Relaxed structures from a DFT study of V on Mo's site at the 1/2⟨111⟩ 71° mixed dislocation in Mo (Im-3m)

They can include metastable forms and reference structures, such as a clean host or a free molecule. Learned potentials proposed many of the starting structures, and made any amorphous part.

The defect in the dipole's cell (Mo608V), relaxed in PBEsol with the first 420 atoms held:
609
Lattice="37.2058 0 -0.4518 1.2365 31.0146 0.4354 0 0 8.1315" pbc="T T T"
Mo 25.064 1.937 -0.149
Mo 32.927 1.933 -0.083
Mo 28.993 4.07 -0.117
Mo 36.82 4.25 -0.085
Mo 21.181 4.267 -0.144
Mo 25.13 6.333 -0.12
Mo 32.86 6.316 -0.112
Mo 17.371 6.608 -0.111
Mo 28.992 8.49 -0.117
Mo 36.648 8.634 -0.127
Mo 21.357 8.67 -0.1
Mo 32.789 10.741 -0.128
Mo 25.204 10.775 -0.101
Mo 21.506 13.174 -0.055
Mo 13.905 9.036 0.001
Mo 17.725 11.089 -0.047
Mo 14.124 13.567 0.037
Mo 17.855 15.637 0.018
Mo 10.41 11.468 0.111
Mo 10.399 15.875 0.106
Mo 6.924 9.01 0.228
Mo 6.688 13.537 0.182
Mo 22.271 30.952 0.219
Mo 3.434 6.584 0.337
Mo 3.089 11.046 0.273
Mo 3.693 2.279 0.429
Mo 7.634 4.643 0.438
Mo 38.205 30.953 0.424
Mo 7.77 0.3 0.521
Mo 15.705 0.194 0.643
Mo 11.747 2.535 0.604
Mo 19.779 2.158 0.719
Mo 15.888 4.507 0.737
Mo 11.963 6.821 0.708
Mo 27.685 1.873 0.775
Mo 35.569 2.031 0.842
Mo 31.592 4.093 0.797
Mo 23.794 4.17 0.767
Mo 27.705 6.286 0.785
Mo 35.445 6.386 0.794
Mo 19.969 6.503 0.786
Mo 31.546 8.502 0.784
Mo 23.896 8.584 0.795
Mo 16.336 8.886 0.841
Mo 27.727 10.72 0.792
Mo 35.31 10.815 0.764
Mo 20.198 10.967 0.831
Mo 23.987 13.062 0.827
Mo 16.582 13.432 0.902
Mo 20.321 15.509 0.894
Mo 5.072 28.987 0.946
Mo 9.275 9.206 1.041
Mo 12.848 11.391 0.952
Mo 9.16 13.642 1.036
Mo 12.898 15.846 0.98
Mo 16.654 17.957 0.961
Mo 9.136 18.08 1.014
Mo 20.443 20.052 0.958
Mo 5.331 20.204 1.024
Mo 12.914 20.298 0.997
Mo 16.745 22.435 0.993
Mo 9.094 22.517 1.004
Mo 20.672 24.516 1.003
Mo 5.196 24.632 0.994
Mo 12.935 24.733 1.003
Mo 16.847 26.849 1.021
Mo 9.049 26.926 0.991
Mo 12.955 29.146 1.013
Mo 5.542 11.198 1.137
Mo 5.418 15.718 1.07
Mo 20.862 28.861 1.069
Mo 24.936 30.825 1.146
Mo 6.079 6.699 1.244
Mo 1.978 8.735 1.219
Mo 1.771 13.242 1.159
Mo 2.253 4.361 1.279
Mo 2.436 0.066 1.365
Mo 6.379 2.417 1.367
Mo 10.411 0.344 1.469
Mo 10.405 4.759 1.465
Mo 18.37 0.067 1.57
Mo 22.428 2.039 1.639
Mo 14.434 2.425 1.569
Mo 30.302 1.872 1.702
Mo 26.396 4.1 1.68
Mo 34.199 4.157 1.712
Mo 18.549 4.379 1.656
Mo 30.28 6.28 1.691
Mo 22.553 6.41 1.687
Mo 14.726 6.717 1.691
Mo 26.442 8.519 1.693
Mo 34.1 8.553 1.686
Mo 18.83 8.77 1.719
Mo 30.258 10.707 1.687
Mo 22.694 10.862 1.719
Mo 15.277 11.234 1.798
Mo 19.039 13.299 1.776
Mo 19.135 17.845 1.843
Mo 11.562 9.219 1.891
Mo 11.65 13.653 1.893
Mo 7.902 15.827 1.942
Mo 15.384 15.757 1.855
Mo 11.649 18.09 1.903
Mo 15.437 20.244 1.889
Mo 7.852 20.278 1.916
Mo 19.283 22.349 1.888
Mo 11.648 22.529 1.905
Mo 7.78 24.703 1.9
Mo 15.511 24.686 1.909
Mo 3.821 26.769 1.873
Mo 19.46 26.752 1.932
Mo 11.648 26.949 1.905
Mo 7.714 29.086 1.871
Mo 15.577 29.082 1.937
Mo 7.973 11.368 1.982
Mo 4.231 13.387 2.03
Mo 0.83 6.478 2.149
Mo 4.482 8.855 2.097
Mo 0.609 10.919 2.105
Mo 1.02 2.149 2.216
Mo 4.919 4.491 2.198
Mo 8.834 6.815 2.218
Mo 5.109 0.192 2.293
Mo 9.07 2.532 2.331
Mo 13.05 0.301 2.416
Mo 17.114 2.289 2.507
Mo 13.177 4.653 2.495
Mo 25.064 1.937 2.562
Mo 32.927 1.933 2.628
Mo 28.993 4.07 2.593
Mo 36.82 4.25 2.625
Mo 21.181 4.267 2.567
Mo 25.13 6.333 2.59
Mo 32.86 6.316 2.599
Mo 17.371 6.608 2.6
Mo 28.992 8.49 2.594
Mo 36.648 8.634 2.584
Mo 21.357 8.67 2.61
Mo 32.789 10.741 2.583
Mo 25.204 10.775 2.61
Mo 13.905 9.036 2.712
Mo 17.725 11.089 2.663
Mo 21.506 13.174 2.656
Mo 14.124 13.567 2.748
Mo 17.855 15.637 2.729
Mo 2.414 28.87 2.735
Mo 10.41 11.467 2.822
Mo 10.399 15.875 2.816
Mo 6.629 18.014 2.839
Mo 14.158 18.044 2.789
Mo 17.947 20.157 2.78
Mo 10.383 20.311 2.812
Mo 6.541 22.465 2.813
Mo 14.199 22.5 2.805
Mo 18.088 24.609 2.811
Mo 10.36 24.739 2.807
Mo 6.441 26.862 2.786
Mo 14.244 26.919 2.819
Mo 10.339 29.147 2.796
Mo 6.924 9.01 2.939
Mo 6.688 13.537 2.893
Mo 18.212 28.98 2.86
Mo 22.271 30.952 2.93
Mo 3.434 6.584 3.047
Mo 3.089 11.046 2.983
Mo 3.693 2.279 3.139
Mo 7.634 4.643 3.148
Mo 38.205 30.953 3.135
Mo 7.77 0.3 3.232
Mo 11.747 2.535 3.315
Mo 15.705 0.194 3.353
Mo 19.779 2.158 3.43
Mo 15.888 4.507 3.448
Mo 11.963 6.821 3.419
Mo 27.685 1.873 3.485
Mo 31.592 4.093 3.508
Mo 23.794 4.17 3.477
Mo 27.705 6.286 3.495
Mo 35.445 6.386 3.505
Mo 19.969 6.503 3.497
Mo 31.546 8.502 3.495
Mo 23.896 8.584 3.505
Mo 27.727 10.72 3.502
Mo 35.31 10.815 3.475
Mo 20.198 10.967 3.542
Mo 23.987 13.062 3.537
Mo 35.569 2.031 3.553
Mo 16.336 8.886 3.552
Mo 16.582 13.432 3.612
Mo 20.321 15.509 3.605
Mo 12.848 11.391 3.662
Mo 9.16 13.642 3.746
Mo 12.898 15.846 3.691
Mo 16.654 17.957 3.672
Mo 9.136 18.08 3.725
Mo 20.443 20.052 3.668
Mo 5.331 20.204 3.735
Mo 12.914 20.298 3.707
Mo 16.745 22.435 3.704
Mo 9.094 22.517 3.714
Mo 20.672 24.516 3.713
Mo 5.196 24.632 3.704
Mo 12.935 24.733 3.714
Mo 16.847 26.849 3.732
Mo 9.049 26.926 3.701
Mo 5.072 28.987 3.657
Mo 12.955 29.146 3.724
Mo 9.274 9.205 3.752
Mo 5.542 11.198 3.848
Mo 5.418 15.718 3.78
Mo 20.862 28.861 3.78
Mo 1.978 8.735 3.929
Mo 1.771 13.242 3.869
Mo 24.936 30.825 3.857
Mo 2.253 4.361 3.99
Mo 6.079 6.699 3.954
Mo 2.436 0.066 4.075
Mo 6.379 2.417 4.078
Mo 10.411 0.344 4.179
Mo 10.405 4.759 4.176
Mo 18.37 0.067 4.28
Mo 22.428 2.039 4.349
Mo 14.434 2.425 4.279
Mo 30.302 1.872 4.413
Mo 26.396 4.1 4.39
Mo 34.199 4.157 4.423
Mo 18.549 4.379 4.367
Mo 30.28 6.28 4.402
Mo 22.553 6.41 4.398
Mo 14.726 6.717 4.402
Mo 26.442 8.519 4.404
Mo 34.1 8.553 4.396
Mo 18.83 8.77 4.429
Mo 30.258 10.707 4.397
Mo 22.694 10.862 4.429
Mo 15.277 11.234 4.509
Mo 19.039 13.299 4.487
Mo 11.562 9.219 4.602
Mo 11.65 13.653 4.603
Mo 15.384 15.757 4.565
Mo 19.135 17.845 4.553
Mo 11.649 18.09 4.613
Mo 15.437 20.244 4.6
Mo 7.852 20.278 4.627
Mo 19.283 22.349 4.599
Mo 11.648 22.529 4.616
Mo 7.78 24.703 4.61
Mo 15.511 24.686 4.619
Mo 3.821 26.769 4.584
Mo 19.46 26.752 4.642
Mo 11.648 26.949 4.616
Mo 7.714 29.086 4.581
Mo 15.577 29.082 4.647
Mo 7.973 11.368 4.693
Mo 4.231 13.387 4.741
Mo 7.902 15.827 4.653
Mo 4.482 8.855 4.808
Mo 0.609 10.919 4.816
Mo 1.02 2.149 4.926
Mo 4.919 4.491 4.909
Mo 0.83 6.478 4.86
Mo 8.834 6.815 4.928
Mo 5.109 0.192 5.004
Mo 9.07 2.532 5.041
Mo 13.05 0.301 5.126
Mo 17.114 2.289 5.218
Mo 13.177 4.653 5.205
Mo 25.064 1.937 5.272
Mo 32.927 1.933 5.338
Mo 28.993 4.07 5.304
Mo 36.82 4.25 5.336
Mo 21.181 4.267 5.277
Mo 25.13 6.333 5.301
Mo 32.86 6.316 5.309
Mo 17.371 6.608 5.31
Mo 28.992 8.49 5.304
Mo 36.648 8.634 5.294
Mo 21.357 8.67 5.321
Mo 32.788 10.741 5.293
Mo 25.204 10.775 5.32
Mo 13.905 9.036 5.422
Mo 17.725 11.089 5.374
Mo 21.506 13.174 5.366
Mo 17.855 15.637 5.439
Mo 2.414 28.87 5.445
Mo 10.41 11.467 5.532
Mo 14.124 13.567 5.459
Mo 10.399 15.875 5.527
Mo 14.158 18.044 5.5
Mo 17.947 20.157 5.49
Mo 10.383 20.311 5.522
Mo 6.541 22.465 5.524
Mo 14.199 22.5 5.516
Mo 18.088 24.609 5.522
Mo 10.36 24.739 5.518
Mo 6.441 26.862 5.497
Mo 14.244 26.919 5.529
Mo 10.339 29.147 5.507
Mo 6.924 9.01 5.649
Mo 6.688 13.537 5.603
Mo 6.629 18.014 5.55
Mo 18.212 28.98 5.57
Mo 22.271 30.952 5.64
Mo 3.089 11.046 5.694
Mo 3.693 2.279 5.85
Mo 3.434 6.584 5.758
Mo 38.205 30.953 5.845
Mo 7.77 0.3 5.942
Mo 7.634 4.642 5.859
Mo 11.747 2.535 6.025
Mo 15.705 0.194 6.064
Mo 19.779 2.158 6.14
Mo 11.963 6.821 6.129
Mo 27.685 1.873 6.196
Mo 31.592 4.093 6.218
Mo 23.794 4.17 6.188
Mo 15.888 4.507 6.158
Mo 27.705 6.286 6.206
Mo 35.445 6.386 6.215
Mo 19.969 6.503 6.207
Mo 31.546 8.502 6.205
Mo 23.896 8.584 6.216
Mo 27.727 10.72 6.213
Mo 35.31 10.815 6.185
Mo 23.987 13.062 6.248
Mo 35.569 2.031 6.263
Mo 16.336 8.886 6.262
Mo 20.198 10.967 6.252
Mo 16.582 13.432 6.323
Mo 20.321 15.509 6.315
Mo 12.848 11.39 6.373
Mo 12.898 15.846 6.401
Mo 16.654 17.957 6.382
Mo 9.136 18.08 6.435
Mo 20.443 20.052 6.379
Mo 5.331 20.204 6.445
Mo 12.914 20.298 6.418
Mo 16.745 22.435 6.415
Mo 9.094 22.517 6.425
Mo 20.672 24.516 6.424
Mo 5.196 24.632 6.415
Mo 12.935 24.733 6.424
Mo 16.847 26.849 6.442
Mo 9.049 26.926 6.412
Mo 5.072 28.987 6.367
Mo 12.955 29.146 6.434
Mo 9.274 9.206 6.463
Mo 9.16 13.642 6.457
Mo 5.418 15.718 6.491
Mo 20.862 28.861 6.49
Mo 1.978 8.735 6.64
Mo 5.542 11.198 6.558
Mo 1.771 13.242 6.58
Mo 24.936 30.826 6.567
Mo 2.253 4.361 6.7
Mo 6.079 6.699 6.665
Mo 2.436 0.066 6.786
Mo 6.379 2.417 6.789
Mo 10.411 0.344 6.89
Mo 10.405 4.758 6.887
Mo 18.37 0.067 6.991
Mo 14.434 2.425 6.99
Mo 30.302 1.872 7.124
Mo 22.428 2.039 7.06
Mo 26.396 4.1 7.101
Mo 34.199 4.157 7.134
Mo 18.549 4.379 7.078
Mo 30.28 6.28 7.113
Mo 22.553 6.41 7.109
Mo 14.726 6.717 7.113
Mo 26.442 8.519 7.115
Mo 34.1 8.553 7.107
Mo 18.83 8.77 7.14
Mo 30.258 10.707 7.108
Mo 22.694 10.862 7.14
Mo 15.277 11.234 7.22
Mo 19.039 13.299 7.198
Mo 11.562 9.219 7.313
Mo 11.65 13.653 7.314
Mo 15.384 15.757 7.276
Mo 19.135 17.845 7.264
Mo 11.649 18.09 7.324
Mo 15.437 20.244 7.311
Mo 7.852 20.278 7.338
Mo 19.283 22.349 7.31
Mo 11.648 22.529 7.327
Mo 7.78 24.703 7.321
Mo 15.511 24.686 7.33
Mo 3.821 26.769 7.295
Mo 11.648 26.949 7.327
Mo 7.714 29.086 7.292
Mo 7.973 11.368 7.404
Mo 7.902 15.827 7.364
Mo 19.46 26.752 7.353
Mo 15.577 29.082 7.358
Mo 4.482 8.855 7.519
Mo 0.609 10.919 7.527
Mo 4.231 13.387 7.452
Mo 1.02 2.149 7.637
Mo 4.919 4.491 7.62
Mo 0.83 6.478 7.571
Mo 8.834 6.815 7.639
Mo 5.109 0.192 7.715
Mo 13.05 0.301 7.837
Mo 9.07 2.532 7.752
Mo 17.114 2.289 7.929
Mo 13.177 4.653 7.916
Mo 14.158 18.044 8.211
Mo 17.947 20.157 8.201
Mo 10.383 20.311 8.233
Mo 6.541 22.465 8.235
Mo 14.199 22.5 8.227
Mo 18.088 24.609 8.233
Mo 10.36 24.739 8.229
Mo 6.441 26.862 8.208
Mo 14.244 26.919 8.24
Mo 2.414 28.87 8.156
Mo 10.339 29.147 8.218
Mo 6.629 18.014 8.261
Mo 18.212 28.98 8.281
Mo 36.503 13.11 -0.17
Mo 32.739 15.192 -0.154
Mo 28.991 12.93 -0.114
Mo 25.259 15.266 -0.065
Mo 21.605 17.722 0.012
Mo 25.375 19.795 -0.007
Mo 21.814 22.249 0.07
Mo 25.914 24.3 0.095
Mo 22.092 26.64 0.132
Mo 2.95 15.582 0.2
Mo 26.206 28.595 0.219
Mo 30.23 26.254 0.323
Mo 30.231 30.673 0.32
Mo 34.254 28.593 0.419
Mo 34.548 24.318 0.543
Mo 35.222 15.302 0.719
Mo 35.096 19.822 0.652
V 31.385 21.751 0.748
Mo 31.504 12.939 0.774
Mo 27.743 15.177 0.809
Mo 31.482 17.375 0.754
Mo 27.806 19.641 0.839
Mo 24.064 17.592 0.888
Mo 24.317 22.135 0.948
Mo 1.45 22.285 1.022
Mo 1.178 26.656 0.961
Mo 1.664 17.778 1.082
Mo 28.664 24.204 1.074
Mo 24.751 26.513 1.05
Mo 28.893 28.482 1.183
Mo 32.871 30.716 1.267
Mo 32.993 26.362 1.35
Mo 36.945 28.738 1.359
Mo 37.548 19.976 1.516
Mo 33.672 22.011 1.541
Mo 37.199 24.433 1.452
Mo 37.691 15.438 1.588
Mo 33.954 17.478 1.608
Mo 26.483 12.977 1.71
Mo 34.012 13.004 1.66
Mo 30.241 15.145 1.683
Mo 30.241 19.563 1.672
Mo 22.787 15.384 1.771
Mo 26.523 17.46 1.753
Mo 22.921 19.933 1.837
Mo 26.757 21.99 1.792
Mo 3.992 22.384 1.916
Mo 23.27 24.41 1.899
Mo 4.138 17.909 1.959
Mo 27.458 26.368 2.003
Mo 23.526 28.731 1.992
Mo 27.591 30.717 2.083
Mo 31.569 28.482 2.167
Mo 35.529 30.823 2.205
Mo 31.776 24.168 2.268
Mo 35.714 26.524 2.3
Mo 36.138 22.164 2.396
Mo 36.503 13.111 2.54
Mo 36.41 17.632 2.469
Mo 32.671 19.646 2.514
Mo 28.991 12.93 2.596
Mo 32.738 15.191 2.557
Mo 25.258 15.266 2.645
Mo 28.997 17.372 2.607
Mo 29.111 21.814 2.595
Mo 21.605 17.722 2.723
Mo 25.373 19.792 2.702
Mo 2.824 20.102 2.846
Mo 21.814 22.249 2.781
Mo 25.912 24.303 2.807
Mo 2.601 24.541 2.802
Mo 22.092 26.639 2.843
Mo 2.95 15.582 2.911
Mo 26.207 28.595 2.93
Mo 30.231 26.257 3.032
Mo 30.231 30.673 3.03
Mo 34.256 28.595 3.131
Mo 34.549 24.313 3.253
Mo 35.223 15.3 3.43
Mo 35.097 19.82 3.36
Mo 31.379 21.798 3.443
Mo 31.504 12.939 3.485
Mo 27.743 15.177 3.519
Mo 31.482 17.374 3.465
Mo 24.064 17.592 3.599
Mo 27.802 19.638 3.55
Mo 24.313 22.135 3.66
Mo 1.452 22.285 3.732
Mo 1.179 26.656 3.671
Mo 1.664 17.778 3.793
Mo 28.674 24.198 3.785
Mo 24.751 26.513 3.761
Mo 28.894 28.481 3.895
Mo 32.87 30.716 3.978
Mo 32.994 26.363 4.058
Mo 36.945 28.738 4.07
Mo 37.549 19.975 4.225
Mo 37.199 24.433 4.161
Mo 37.692 15.438 4.299
Mo 33.954 17.478 4.319
Mo 33.717 22.003 4.271
Mo 26.483 12.976 4.421
Mo 34.012 13.004 4.37
Mo 30.241 15.146 4.393
Mo 30.236 19.553 4.388
Mo 22.787 15.384 4.481
Mo 26.522 17.46 4.464
Mo 22.922 19.933 4.548
Mo 26.753 21.989 4.501
Mo 3.991 22.385 4.626
Mo 23.27 24.41 4.61
Mo 4.138 17.909 4.669
Mo 27.46 26.367 4.713
Mo 23.527 28.731 4.702
Mo 27.591 30.717 4.794
Mo 31.569 28.482 4.878
Mo 35.53 30.824 4.916
Mo 31.794 24.19 4.99
Mo 35.713 26.522 5.011
Mo 36.154 22.162 5.111
Mo 36.41 17.632 5.18
Mo 32.672 19.644 5.227
Mo 28.991 12.93 5.307
Mo 36.503 13.11 5.251
Mo 32.739 15.192 5.268
Mo 28.993 17.369 5.318
Mo 29.098 21.808 5.316
Mo 25.258 15.265 5.356
Mo 21.605 17.722 5.434
Mo 25.374 19.793 5.415
Mo 21.815 22.249 5.492
Mo 25.913 24.301 5.518
Mo 2.602 24.541 5.513
Mo 2.95 15.581 5.621
Mo 2.825 20.101 5.556
Mo 22.092 26.64 5.553
Mo 26.206 28.595 5.64
Mo 30.234 26.252 5.747
Mo 30.231 30.674 5.741
Mo 34.256 28.595 5.841
Mo 34.552 24.314 5.967
Mo 35.223 15.299 6.14
Mo 35.099 19.817 6.072
Mo 31.504 12.939 6.195
Mo 27.743 15.176 6.23
Mo 31.48 17.375 6.174
Mo 31.376 21.8 6.183
Mo 24.064 17.592 6.309
Mo 27.806 19.641 6.265
Mo 24.318 22.136 6.372
Mo 1.453 22.285 6.443
Mo 1.178 26.656 6.381
Mo 1.664 17.777 6.503
Mo 28.673 24.199 6.493
Mo 24.751 26.513 6.472
Mo 28.894 28.482 6.604
Mo 32.87 30.715 6.688
Mo 32.991 26.358 6.773
Mo 36.945 28.737 6.78
Mo 37.55 19.974 6.938
Mo 37.2 24.434 6.873
Mo 37.691 15.438 7.01
Mo 33.951 17.485 7.03
Mo 33.707 22 6.987
Mo 26.483 12.977 7.132
Mo 34.012 13.004 7.081
Mo 30.241 15.146 7.104
Mo 30.241 19.558 7.104
Mo 22.787 15.384 7.192
Mo 26.522 17.46 7.174
Mo 26.776 21.993 7.221
Mo 22.922 19.933 7.258
Mo 3.991 22.385 7.337
Mo 23.27 24.41 7.32
Mo 4.138 17.909 7.38
Mo 27.46 26.369 7.423
Mo 23.527 28.731 7.412
Mo 27.592 30.717 7.504
Mo 31.568 28.479 7.589
Mo 35.53 30.824 7.626
Mo 31.785 24.141 7.739
Mo 35.714 26.524 7.722
Mo 36.15 22.164 7.822
Mo 36.41 17.632 7.891
Mo 32.668 19.651 7.943
Mo 28.994 17.369 8.029
Mo 29.151 21.828 8.047
Mo 2.602 24.541 8.223
Mo 2.825 20.102 8.267
